Relaxed structures from a DFT study of interstitial H in amorphous InGaZnO4 (cooled at 3 K/ps)

They can include metastable forms and reference structures, such as a clean host or a free molecule. Learned potentials proposed many of the starting structures, and made any amorphous part.

A periodic cell (24 Ga, 1 H, 24 In, 96 O and 24 Zn atoms, charge +1), relaxed in r2SCAN:
169
Lattice="12.8775 0 0 0 12.8775 0 0 0 12.8775" pbc="T T T"
O 5.31 4.392 0.344
O 5.427 1.504 0.441
O 10.71 10.781 0.528
O 10.018 1.128 0.647
O 11.147 7.242 0.64
O 8.413 8.946 0.581
O 1.253 10.187 0.768
Zn 11.773 0.609 0.933
In 3.298 4.78 1.002
Zn 9.199 12.177 0.965
O 5.925 8.526 1.109
In 3.413 11.2 1.142
Ga 7.644 7.287 1.211
Zn 10.303 8.933 1.157
O 9.76 4.498 1.26
Zn 12.435 10.801 1.416
O 0.649 1.317 1.459
In 2.208 8.259 1.477
O 5.54 11.605 1.465
O 3.584 6.709 1.683
Ga 6.062 0.492 1.819
In 8.816 2.534 1.755
O 1.441 4.248 1.807
In 7.036 10.203 1.83
Ga 10.522 6.042 1.876
O 7.825 0.661 2.22
Zn 6.089 4.689 2.165
O 9.22 7.293 2.464
Ga 0.939 2.708 2.65
O 6.679 6.458 2.584
O 8.757 11.057 2.558
O 0.764 7.492 2.667
O 3.576 9.409 2.659
O 11.863 12.355 2.725
O 7.135 3.284 2.766
O 11.59 9.475 2.778
O 2.546 12.025 2.797
Zn 0.628 5.599 2.941
In 4.997 7.76 2.9
O 4.252 4.243 3.039
Zn 0.871 12.807 3.089
O 11.586 5.471 3.237
O 5.187 1.037 3.35
Ga 4.189 2.504 3.578
O 2.38 2.118 3.716
O 9.791 2.621 3.735
Ga 12.839 8.623 3.809
O 6.671 9.031 3.796
In 10.503 10.933 3.767
O 12.41 2.705 3.854
Zn 8.083 12.612 3.872
Zn 11.107 1.141 4.085
Ga 10.847 4.137 4.279
In 8.457 7.851 4.266
In 2.95 10.73 4.321
Zn 3.507 5.298 4.591
O 1.614 5.475 4.626
O 1.089 9.866 4.644
O 6.525 11.742 4.621
In 7.858 3.324 4.657
O 9.809 12.646 4.743
O 4.654 6.929 4.831
O 9.182 4.943 4.861
O 0.801 0.309 5.026
O 9.438 9.556 5.002
Ga 6.173 10.092 5.266
Ga 2.375 1.275 5.434
In 5.594 0.494 5.484
O 4.33 2.249 5.506
O 12.482 7.838 5.462
O 7.571 1.467 5.61
O 6.29 4.503 5.638
O 3.457 12.591 5.574
O 4.338 9.926 5.687
Ga 0.976 6.639 5.825
Zn 12.737 2.616 5.898
O 11.661 4.212 5.96
Ga 6.013 6.297 5.981
O 7.717 7.088 6.03
O 11.79 10.626 6.195
O 11.341 1.257 6.311
Zn 3.878 8.141 6.426
Ga 0.508 9.389 6.446
Ga 5.001 3.577 6.619
O 3.689 4.828 6.572
Zn 8.853 5.444 6.636
Ga 10.007 10.22 6.626
In 9.309 0.837 6.673
O 1.993 7.987 6.66
In 12.622 12.511 6.666
O 1.573 2.35 6.772
O 6.897 9.853 6.949
O 1.455 10.983 7.219
Zn 2.086 4.181 7.394
O 0.668 5.687 7.419
O 5.342 7.266 7.409
In 3.458 11.721 7.501
O 9.455 11.784 7.496
O 5.598 12.587 7.501
Ga 11.784 5.066 7.56
Zn 7.789 8.288 7.679
O 10.253 6.013 7.895
O 9.614 8.975 7.879
O 5.785 2.73 8.008
O 9.06 2.478 8.103
O 7.689 5.016 8.177
Ga 6.203 10.957 8.25
O 0.02 8.84 8.306
Zn 1.223 7.284 8.631
O 0.211 0.191 8.703
O 3.258 0.494 8.77
Ga 7.413 3.288 8.797
O 4.487 10.391 8.808
O 11.96 3.768 8.879
Zn 1.724 1.598 9.017
In 0.558 10.891 9.122
In 5.281 1.054 9.244
Ga 10.265 3.199 9.307
O 2.301 3.655 9.28
O 3.141 7.472 9.335
Ga 9.292 11.399 9.35
Ga 9.001 6.077 9.352
In 5.384 6.799 9.388
H 3.292 8.432 9.386
In 11.023 8.807 9.407
O 7.425 11.54 9.434
O 7.544 7.378 9.452
O 11.45 10.967 9.539
O 9.863 0.047 10.187
O 7.068 2.072 10.218
O 9.186 4.458 10.225
O 5.272 4.868 10.185
O 0.716 6.268 10.249
In 11.862 0.709 10.394
Ga 3.706 3.91 10.491
O 10.132 7.201 10.5
O 1.934 10.417 10.516
In 0.535 4.12 10.595
O 9.457 9.96 10.597
Zn 3.829 10.931 10.631
O 0.757 1.975 10.842
O 4.373 2.258 10.94
O 10.581 2.371 10.934
O 5.106 12.438 10.873
Zn 2.621 6.686 11.184
In 8.28 8.389 11.313
O 12.304 9.047 11.315
O 6.456 9.499 11.258
Zn 6.815 11.394 11.306
In 8.702 1.191 11.486
O 4.727 7.185 11.454
Zn 11.11 10.803 11.554
In 12.166 6.907 11.743
O 2.663 4.757 11.807
O 11.949 4.818 11.932
Ga 1.161 9.496 11.897
Zn 5.95 5.71 11.994
Ga 4.341 0.766 12.068
In 9.979 4.13 12.138
O 12.465 12.555 12.122
Zn 6.248 2.895 12.165
Ga 5.173 8.757 12.309
Zn 1.223 0.827 12.424
O 7.639 6.547 12.389
O 1.573 7.745 12.417
O 3.758 9.903 12.388
O 7.875 12.415 12.449
O 8.154 2.934 12.599
O 2.879 12.802 12.679

A periodic cell (24 Ga, 1 H, 24 In, 96 O and 24 Zn atoms, charge +1), relaxed in HSE06:
169
Lattice="12.8775 0 0 0 12.8775 0 0 0 12.8775" pbc="T T T"
O 5.299 4.411 0.358
O 5.41 1.49 0.459
O 10.706 10.775 0.526
O 11.129 7.218 0.637
O 8.409 8.939 0.59
O 10.02 1.139 0.653
O 1.251 10.181 0.762
Zn 11.775 0.617 0.942
Zn 9.185 12.195 0.946
In 3.292 4.794 1.017
O 5.914 8.542 1.102
Zn 10.306 8.922 1.146
In 3.411 11.202 1.136
O 9.741 4.489 1.23
Ga 7.632 7.293 1.209
Zn 12.433 10.797 1.409
O 0.653 1.333 1.471
In 2.196 8.259 1.483
O 5.535 11.6 1.488
In 8.814 2.529 1.745
O 3.568 6.712 1.699
Ga 6.055 0.484 1.831
O 1.451 4.259 1.83
In 7.03 10.201 1.813
Ga 10.495 6.023 1.872
O 7.816 0.669 2.219
Zn 6.078 4.69 2.188
O 9.199 7.272 2.481
O 8.736 11.067 2.54
O 6.649 6.472 2.559
O 3.565 9.402 2.648
Ga 0.946 2.719 2.658
O 0.749 7.517 2.671
O 11.873 12.355 2.721
O 7.159 3.3 2.762
O 11.588 9.485 2.788
O 2.542 12.002 2.795
In 4.989 7.769 2.887
O 4.245 4.227 3.045
Zn 0.611 5.62 2.95
Zn 0.884 12.826 3.101
O 11.567 5.44 3.216
O 5.198 1.044 3.364
Ga 4.183 2.495 3.587
O 2.381 2.104 3.724
O 9.802 2.609 3.711
In 10.48 10.949 3.717
Ga 12.84 8.645 3.823
O 6.683 9.048 3.785
O 12.421 2.699 3.859
Zn 8.077 12.62 3.869
Zn 11.109 1.135 4.081
Ga 10.853 4.116 4.282
In 8.466 7.91 4.262
In 2.951 10.721 4.314
In 7.867 3.306 4.647
Zn 3.504 5.305 4.59
O 1.616 5.514 4.623
O 6.532 11.756 4.649
O 1.098 9.873 4.661
O 9.808 12.632 4.734
O 4.67 6.931 4.816
O 9.193 4.883 4.889
O 0.81 0.307 5.045
O 9.473 9.58 4.996
Ga 6.168 10.1 5.256
Ga 2.379 1.273 5.444
In 5.596 0.498 5.492
O 4.34 2.245 5.508
O 12.494 7.853 5.469
O 7.584 1.468 5.615
O 6.304 4.506 5.637
O 4.343 9.909 5.641
O 3.459 12.59 5.589
Ga 0.983 6.655 5.837
Zn 12.739 2.603 5.895
O 11.68 4.209 5.956
Ga 6.028 6.303 5.958
O 7.731 7.096 6
O 11.344 1.235 6.299
O 11.824 10.632 6.253
Zn 3.89 8.139 6.411
Ga 0.526 9.393 6.464
Ga 5.012 3.583 6.606
O 3.687 4.811 6.56
Zn 8.858 5.453 6.635
Ga 10.039 10.238 6.623
In 9.321 0.828 6.658
O 2.002 7.997 6.663
In 12.637 12.514 6.681
O 1.577 2.348 6.776
O 6.87 9.848 6.945
O 1.467 10.992 7.25
Zn 2.095 4.177 7.409
O 0.668 5.693 7.42
O 5.345 7.239 7.403
In 3.447 11.761 7.52
O 9.47 11.794 7.499
O 5.593 12.608 7.505
Ga 11.789 5.064 7.551
Zn 7.802 8.299 7.669
O 10.261 6.01 7.894
O 9.625 8.988 7.862
O 5.785 2.737 7.998
O 9.088 2.457 8.093
O 7.717 4.989 8.185
Ga 6.194 10.974 8.234
O 0.023 8.83 8.319
Zn 1.212 7.271 8.649
O 0.194 0.177 8.722
O 3.265 0.526 8.78
Ga 7.433 3.253 8.76
O 4.476 10.427 8.794
O 11.961 3.775 8.875
Zn 1.711 1.598 9.035
In 0.546 10.875 9.126
In 5.285 1.073 9.244
Ga 10.272 3.202 9.297
O 2.298 3.667 9.303
Ga 9.005 6.062 9.349
O 3.133 7.447 9.337
Ga 9.295 11.388 9.346
In 5.388 6.791 9.378
O 7.55 7.366 9.437
H 3.271 8.403 9.388
In 11.016 8.8 9.396
O 7.432 11.526 9.411
O 11.448 10.936 9.543
O 7.095 2.032 10.162
O 9.22 4.458 10.23
O 5.252 4.889 10.192
O 0.696 6.26 10.275
O 9.885 12.866 10.252
In 11.865 0.7 10.418
Ga 3.706 3.915 10.509
O 10.137 7.2 10.486
O 1.908 10.419 10.527
In 0.524 4.121 10.592
O 9.446 9.933 10.581
Zn 3.808 10.945 10.625
O 0.747 1.984 10.845
O 10.569 2.345 10.909
O 5.101 12.454 10.857
O 4.406 2.276 10.957
Zn 2.615 6.682 11.193
In 8.267 8.381 11.308
O 12.291 9.02 11.325
O 6.474 9.506 11.266
Zn 6.81 11.405 11.278
O 4.738 7.216 11.429
In 8.68 1.18 11.456
Zn 11.076 10.786 11.547
In 12.113 6.888 11.726
O 2.677 4.762 11.829
O 11.939 4.8 11.922
Ga 1.141 9.484 11.9
Zn 5.924 5.732 12
Ga 4.348 0.768 12.062
In 9.989 4.084 12.131
O 12.472 12.571 12.14
Zn 6.233 2.901 12.233
Ga 5.177 8.776 12.299
Zn 1.227 0.834 12.439
O 7.618 6.57 12.385
O 1.605 7.762 12.423
O 3.785 9.941 12.38
O 7.859 12.425 12.437
O 8.147 2.907 12.579
O 2.889 12.813 12.683

A periodic cell (24 Ga, 24 In, 96 O and 24 Zn atoms), relaxed in r2SCAN:
168
Lattice="12.8775 0 0 0 12.8775 0 0 0 12.8775" pbc="T T T"
O 5.295 4.406 0.359
O 5.433 1.49 0.45
O 10.681 10.76 0.496
O 10.002 1.137 0.63
O 8.398 8.934 0.584
O 11.119 7.229 0.654
O 1.244 10.159 0.738
Zn 11.76 0.621 0.913
In 3.286 4.771 1.032
Zn 9.203 12.174 0.96
O 5.903 8.524 1.09
In 3.419 11.185 1.116
Ga 7.626 7.281 1.215
Zn 10.286 8.925 1.163
O 9.715 4.506 1.271
In 2.205 8.244 1.44
Zn 12.418 10.777 1.355
O 0.632 1.343 1.46
O 5.54 11.601 1.477
O 3.572 6.699 1.703
Ga 6.061 0.488 1.834
In 8.815 2.531 1.77
In 7.042 10.203 1.803
O 1.436 4.248 1.852
Ga 10.502 6.03 1.896
O 7.827 0.663 2.229
Zn 6.079 4.681 2.178
O 9.205 7.29 2.48
O 6.659 6.457 2.579
O 0.742 7.504 2.627
O 3.563 9.402 2.635
O 8.762 11.058 2.557
O 11.847 12.323 2.633
Ga 0.933 2.704 2.683
O 7.142 3.289 2.784
O 11.582 9.468 2.765
O 2.572 12.03 2.764
In 4.99 7.769 2.896
Zn 0.629 5.619 2.964
Zn 0.857 12.746 2.964
O 4.242 4.244 3.067
O 11.586 5.464 3.24
O 5.179 1.044 3.354
Ga 4.181 2.509 3.62
O 2.375 2.103 3.736
O 9.823 2.623 3.735
In 10.527 10.952 3.748
Ga 12.846 8.631 3.794
O 6.686 9.047 3.775
O 12.446 2.738 3.932
Zn 8.118 12.626 3.879
Zn 11.171 1.173 4.161
Ga 10.888 4.13 4.313
In 8.47 7.893 4.279
In 2.952 10.731 4.297
Zn 3.502 5.324 4.61
O 1.625 5.554 4.638
O 1.092 9.877 4.621
O 6.55 11.766 4.616
In 7.882 3.332 4.669
O 9.854 12.661 4.739
O 4.666 6.948 4.829
O 0.743 0.167 4.886
O 9.223 4.924 4.89
O 9.469 9.585 5.001
Ga 6.192 10.113 5.244
Ga 2.28 1.149 5.37
In 5.605 0.512 5.474
O 4.359 2.26 5.517
O 12.49 7.878 5.463
O 3.461 12.566 5.546
O 7.598 1.467 5.606
O 6.31 4.503 5.639
O 4.365 9.935 5.64
Ga 0.987 6.693 5.859
Zn 12.804 2.727 6.028
O 11.72 4.287 5.994
Ga 6.01 6.296 5.983
O 7.728 7.087 6.019
O 11.809 10.663 6.233
O 11.355 1.315 6.319
Zn 3.911 8.189 6.44
Ga 0.522 9.437 6.438
Ga 5.009 3.576 6.622
O 3.778 4.906 6.592
Zn 8.873 5.464 6.645
Ga 10.028 10.233 6.637
In 9.331 0.847 6.676
O 2.024 8.057 6.66
In 12.664 12.581 6.661
O 1.492 1.997 6.81
O 6.929 9.885 6.924
O 1.461 11.03 7.214
O 5.406 7.339 7.402
O 0.666 5.824 7.479
In 3.461 11.76 7.505
O 9.455 11.798 7.5
O 5.606 12.623 7.485
Ga 11.827 5.122 7.616
Zn 7.737 8.284 7.693
O 10.256 6.021 7.927
O 9.599 8.969 7.865
O 5.777 2.744 8.029
Zn 2.508 5.056 7.998
O 9.066 2.477 8.108
O 7.69 5.006 8.163
Ga 6.225 10.991 8.22
O 0.037 8.873 8.317
O 0.178 0.185 8.729
Zn 1.262 7.406 8.727
O 3.258 0.486 8.823
Zn 1.729 1.666 8.842
Ga 7.413 3.286 8.806
O 4.516 10.423 8.763
O 11.963 3.78 8.893
In 0.538 10.926 9.116
O 3.076 6.634 9.171
In 5.277 1.057 9.256
Ga 10.262 3.22 9.303
O 2.329 3.65 9.315
Ga 8.96 6.075 9.353
In 5.247 6.742 9.352
In 11.009 8.788 9.396
Ga 9.3 11.394 9.352
O 7.432 11.562 9.426
O 7.512 7.359 9.455
O 11.419 10.932 9.523
O 7.081 2.045 10.206
O 9.162 4.457 10.227
O 5.313 4.814 10.243
O 9.883 0.002 10.257
O 0.575 6.26 10.258
In 11.867 0.736 10.413
O 10.107 7.194 10.511
O 1.912 10.43 10.504
Ga 3.715 3.893 10.559
In 0.513 4.106 10.641
O 9.429 9.938 10.586
Zn 3.826 10.89 10.573
O 0.748 1.989 10.841
O 10.554 2.371 10.923
O 5.101 12.419 10.875
O 4.403 2.246 10.977
Zn 2.583 6.606 11.108
In 8.249 8.375 11.3
O 12.286 9.027 11.319
O 6.45 9.505 11.258
Zn 6.81 11.394 11.296
O 4.683 7.203 11.405
In 8.686 1.181 11.491
Zn 11.082 10.796 11.527
In 12.075 6.883 11.736
O 2.625 4.703 11.857
Ga 1.157 9.466 11.862
O 11.911 4.782 11.984
Zn 5.926 5.725 11.982
Ga 4.349 0.738 12.079
In 9.938 4.116 12.148
O 12.471 12.561 12.131
Zn 6.224 2.901 12.174
Ga 5.154 8.751 12.282
Zn 1.228 0.848 12.407
O 7.619 6.543 12.394
O 1.635 7.734 12.361
O 3.761 9.92 12.358
O 7.857 12.406 12.463
O 8.129 2.925 12.606
O 2.87 12.819 12.703

A periodic cell (24 Ga, 24 In, 96 O and 24 Zn atoms), relaxed in HSE06:
168
Lattice="12.8775 0 0 0 12.8775 0 0 0 12.8775" pbc="T T T"
O 5.285 4.455 0.402
O 5.38 1.476 0.508
O 10.671 10.753 0.485
O 10 1.156 0.634
O 11.096 7.199 0.642
O 8.393 8.929 0.594
O 1.239 10.156 0.73
Zn 11.759 0.641 0.924
Zn 9.189 12.195 0.93
In 3.276 4.794 1.057
O 5.891 8.538 1.085
Zn 10.291 8.91 1.144
In 3.413 11.192 1.109
O 9.696 4.485 1.228
Ga 7.614 7.29 1.216
Zn 12.41 10.784 1.331
O 0.637 1.364 1.474
In 2.192 8.249 1.451
O 5.533 11.593 1.51
O 3.552 6.707 1.738
In 8.81 2.526 1.759
In 7.036 10.201 1.785
Ga 6.044 0.472 1.867
O 1.443 4.262 1.879
Ga 10.471 6.004 1.882
O 7.809 0.68 2.232
Zn 6.062 4.705 2.237
O 9.188 7.265 2.492
O 8.739 11.078 2.53
O 6.637 6.488 2.575
O 0.722 7.53 2.629
O 3.551 9.403 2.624
O 11.853 12.325 2.622
Ga 0.94 2.718 2.695
O 7.166 3.318 2.779
O 11.579 9.48 2.763
O 2.569 12.012 2.76
In 4.98 7.79 2.891
Zn 0.608 5.644 2.974
Zn 0.866 12.765 2.97
O 4.232 4.233 3.086
O 11.565 5.427 3.209
O 5.19 1.056 3.387
Ga 4.172 2.504 3.643
O 9.83 2.609 3.714
In 10.499 10.966 3.688
O 2.372 2.095 3.752
Ga 12.844 8.658 3.803
O 6.701 9.071 3.764
O 12.452 2.729 3.936
Zn 8.11 12.633 3.874
Zn 11.17 1.161 4.153
Ga 10.893 4.109 4.312
In 8.477 7.944 4.268
In 2.952 10.73 4.291
Zn 3.492 5.339 4.618
O 1.62 5.595 4.637
O 1.102 9.885 4.634
O 6.558 11.785 4.649
In 7.889 3.318 4.661
O 9.851 12.643 4.726
O 4.681 6.952 4.817
O 0.751 0.152 4.895
O 9.234 4.87 4.909
O 9.504 9.605 4.987
Ga 6.187 10.124 5.235
Ga 2.278 1.135 5.378
In 5.609 0.522 5.493
O 4.363 2.258 5.531
O 12.498 7.898 5.465
O 7.611 1.475 5.615
O 6.314 4.51 5.634
O 4.369 9.916 5.588
O 3.463 12.561 5.565
Ga 0.988 6.715 5.871
Zn 12.796 2.706 6.023
O 11.739 4.285 5.987
Ga 6.029 6.306 5.96
O 7.743 7.097 5.988
O 11.361 1.284 6.3
O 11.845 10.672 6.289
Zn 3.92 8.189 6.424
Ga 0.54 9.445 6.451
Ga 5.011 3.59 6.614
O 3.758 4.891 6.588
Zn 8.891 5.479 6.635
Ga 10.063 10.251 6.627
In 9.346 0.834 6.653
O 2.031 8.07 6.66
In 12.688 12.585 6.676
O 1.474 1.956 6.822
O 6.898 9.876 6.922
O 1.475 11.041 7.247
O 5.403 7.308 7.396
O 0.667 5.835 7.481
In 3.448 11.81 7.533
O 9.47 11.806 7.501
O 5.604 12.64 7.492
Ga 11.835 5.121 7.604
Zn 7.757 8.293 7.684
O 9.613 8.982 7.841
O 10.271 6.024 7.922
O 5.776 2.76 8.016
Zn 2.514 5.058 8.015
O 9.12 2.47 8.062
O 7.732 4.972 8.156
Ga 6.212 11.001 8.207
O 0.04 8.861 8.326
Ga 7.45 3.238 8.735
Zn 1.252 7.394 8.748
O 0.157 0.163 8.753
O 3.28 0.527 8.845
O 4.5 10.46 8.754
Zn 1.72 1.667 8.863
O 11.974 3.788 8.886
In 0.521 10.904 9.118
O 3.067 6.639 9.18
In 5.304 1.077 9.258
Ga 10.279 3.22 9.282
O 2.342 3.658 9.345
Ga 8.965 6.053 9.342
In 5.229 6.744 9.345
Ga 9.304 11.373 9.342
O 7.525 7.342 9.437
In 11.002 8.773 9.378
O 7.44 11.536 9.405
O 11.413 10.891 9.518
O 7.152 1.954 10.077
O 9.201 4.449 10.224
O 5.296 4.848 10.251
O 0.575 6.248 10.294
In 11.87 0.716 10.441
O 9.911 12.784 10.354
O 10.113 7.184 10.49
O 1.883 10.438 10.517
Ga 3.73 3.895 10.582
In 0.512 4.104 10.637
O 9.414 9.897 10.56
Zn 3.802 10.913 10.57
O 0.739 1.996 10.841
O 10.532 2.329 10.881
O 5.104 12.437 10.864
O 4.486 2.279 11.015
Zn 2.585 6.596 11.123
In 8.233 8.356 11.29
O 12.274 8.991 11.324
O 6.467 9.504 11.266
Zn 6.805 11.395 11.268
In 8.649 1.16 11.441
O 4.691 7.233 11.385
Zn 11.024 10.779 11.51
In 12.012 6.853 11.71
O 2.649 4.7 11.886
Ga 1.136 9.453 11.863
O 11.894 4.753 11.96
Zn 5.906 5.747 11.981
Ga 4.362 0.743 12.074
In 9.944 4.051 12.131
O 12.484 12.584 12.161
Zn 6.186 2.925 12.344
Ga 5.154 8.771 12.275
O 3.794 9.967 12.349
Zn 1.233 0.857 12.423
O 7.601 6.564 12.396
O 1.692 7.762 12.367
O 7.827 12.418 12.455
O 8.104 2.886 12.575
O 2.882 12.832 12.696

A periodic cell (24 Ga, 1 H, 24 In, 96 O and 24 Zn atoms, charge +1), relaxed in r2SCAN:
169
Lattice="12.8775 0 0 0 12.8775 0 0 0 12.8775" pbc="T T T"
O 11.044 10.2 0.015
O 5.519 1.425 0.441
O 5.277 4.414 0.404
O 11.167 7.138 0.625
O 8.474 8.934 0.58
O 1.298 10.147 0.634
O 9.98 1.262 0.71
Zn 12.527 11.11 0.903
Zn 11.744 0.878 1.089
In 3.261 4.785 1.053
O 5.942 8.543 1.075
In 3.413 11.17 1.1
O 9.694 4.501 1.23
Ga 7.637 7.284 1.223
Zn 10.342 8.797 1.296
Zn 9.018 12.565 1.27
In 2.193 8.245 1.422
O 5.571 11.592 1.473
O 0.647 1.419 1.589
O 3.586 6.718 1.69
In 8.752 2.661 1.816
In 7.105 10.207 1.799
Ga 5.962 0.479 1.926
O 1.426 4.266 1.887
Ga 10.52 5.988 1.883
Zn 6.019 4.729 2.241
O 7.736 0.747 2.32
O 11.859 12.188 2.42
O 9.21 7.244 2.468
O 8.868 11.098 2.458
O 6.657 6.485 2.595
O 0.745 7.523 2.622
O 3.564 9.416 2.592
Ga 0.937 2.771 2.809
O 7.09 3.339 2.844
O 11.464 9.379 2.808
O 2.551 12.027 2.755
In 4.998 7.804 2.882
Zn 0.627 5.657 2.975
Zn 0.804 12.666 2.968
O 4.206 4.259 3.104
O 11.59 5.457 3.243
O 5.059 1.044 3.392
Ga 4.137 2.55 3.727
O 6.712 9.082 3.742
O 9.804 2.674 3.771
Ga 12.815 8.65 3.768
In 10.612 10.971 3.766
O 2.337 2.151 3.873
O 12.429 2.798 4.028
Zn 8.118 12.728 4.004
Zn 11.211 1.269 4.302
In 8.506 7.92 4.269
In 2.951 10.708 4.272
Ga 10.893 4.169 4.361
Zn 3.491 5.364 4.639
O 1.614 5.554 4.649
O 1.081 9.888 4.596
O 6.537 11.801 4.589
In 7.881 3.385 4.717
O 9.922 12.733 4.659
O 4.669 6.974 4.817
O 0.553 0.179 4.856
O 9.229 4.983 4.893
O 9.379 9.667 4.97
Ga 6.215 10.134 5.223
Ga 2.13 1.07 5.383
O 12.495 7.881 5.449
In 5.546 0.506 5.49
O 7.589 1.456 5.552
O 4.398 2.278 5.583
O 4.38 9.947 5.599
O 3.367 12.554 5.575
O 6.308 4.527 5.658
Ga 1.001 6.718 5.859
Ga 6.017 6.325 5.958
O 7.725 7.106 5.991
O 11.754 10.675 6.049
O 11.674 4.288 6.068
Zn 12.752 2.744 6.198
O 11.326 1.308 6.448
Zn 3.93 8.214 6.435
Ga 0.498 9.441 6.408
O 3.775 4.921 6.61
Zn 8.918 5.548 6.644
O 2.044 8.082 6.64
Ga 10.022 10.214 6.625
In 9.294 0.858 6.657
Ga 5.024 3.61 6.663
In 12.606 12.543 6.742
O 1.379 1.828 6.894
O 6.891 9.898 6.92
O 1.364 11.044 7.246
O 5.423 7.351 7.4
O 9.275 11.795 7.366
O 0.692 5.823 7.473
In 3.392 11.748 7.538
O 5.577 12.646 7.485
Ga 11.851 5.163 7.665
Zn 7.67 8.276 7.685
O 9.533 8.898 7.787
Zn 2.507 5.039 8.018
O 10.281 6.056 7.963
O 9.072 2.437 8.111
O 5.788 2.774 8.07
O 7.731 4.989 8.141
Ga 6.239 11.033 8.207
O 0.021 8.807 8.266
Zn 1.279 7.402 8.722
Ga 7.448 3.277 8.806
O 4.528 10.448 8.757
O 0.127 0.105 8.877
O 3.257 0.45 8.896
Zn 1.701 1.584 8.932
O 11.997 3.759 8.889
O 11.216 10.815 8.9
In 5.277 1.062 9.25
O 3.083 6.621 9.176
In 0.376 10.816 9.155
Ga 9.36 11.346 9.205
Ga 10.307 3.176 9.263
O 2.35 3.606 9.32
Ga 8.945 6.034 9.35
In 5.251 6.727 9.349
In 10.945 8.739 9.341
O 7.474 11.61 9.413
O 7.488 7.312 9.459
O 7.124 1.966 10.153
O 9.17 4.388 10.195
O 0.586 6.205 10.237
O 5.321 4.812 10.268
O 1.888 10.435 10.443
O 10.08 7.151 10.52
O 9.358 9.871 10.492
Zn 3.801 10.915 10.54
O 9.972 12.619 10.485
In 11.919 0.662 10.594
Ga 3.731 3.876 10.563
In 0.551 4.077 10.646
O 0.77 1.972 10.922
O 10.516 2.263 10.872
O 5.132 12.419 10.888
O 4.469 2.254 11.01
Zn 2.607 6.571 11.104
O 12.356 8.95 11.138
Zn 6.772 11.382 11.242
In 8.239 8.287 11.295
O 6.495 9.495 11.274
In 8.661 1.179 11.406
O 4.692 7.21 11.404
In 12.065 6.822 11.682
Ga 1.216 9.398 11.784
O 2.63 4.672 11.865
O 11.893 4.71 11.94
Zn 9.72 11.151 11.91
Zn 5.897 5.732 12.011
Ga 4.374 0.735 12.089
In 9.931 4.067 12.12
H 11.517 9.672 12.142
Zn 6.192 2.936 12.248
O 1.656 7.691 12.344
Ga 5.168 8.762 12.274
O 3.791 9.95 12.306
O 7.611 6.513 12.42
O 8.116 12.2 12.413
O 12.518 12.68 12.413
Zn 1.278 0.961 12.566
O 8.107 2.878 12.586
O 2.894 12.856 12.742
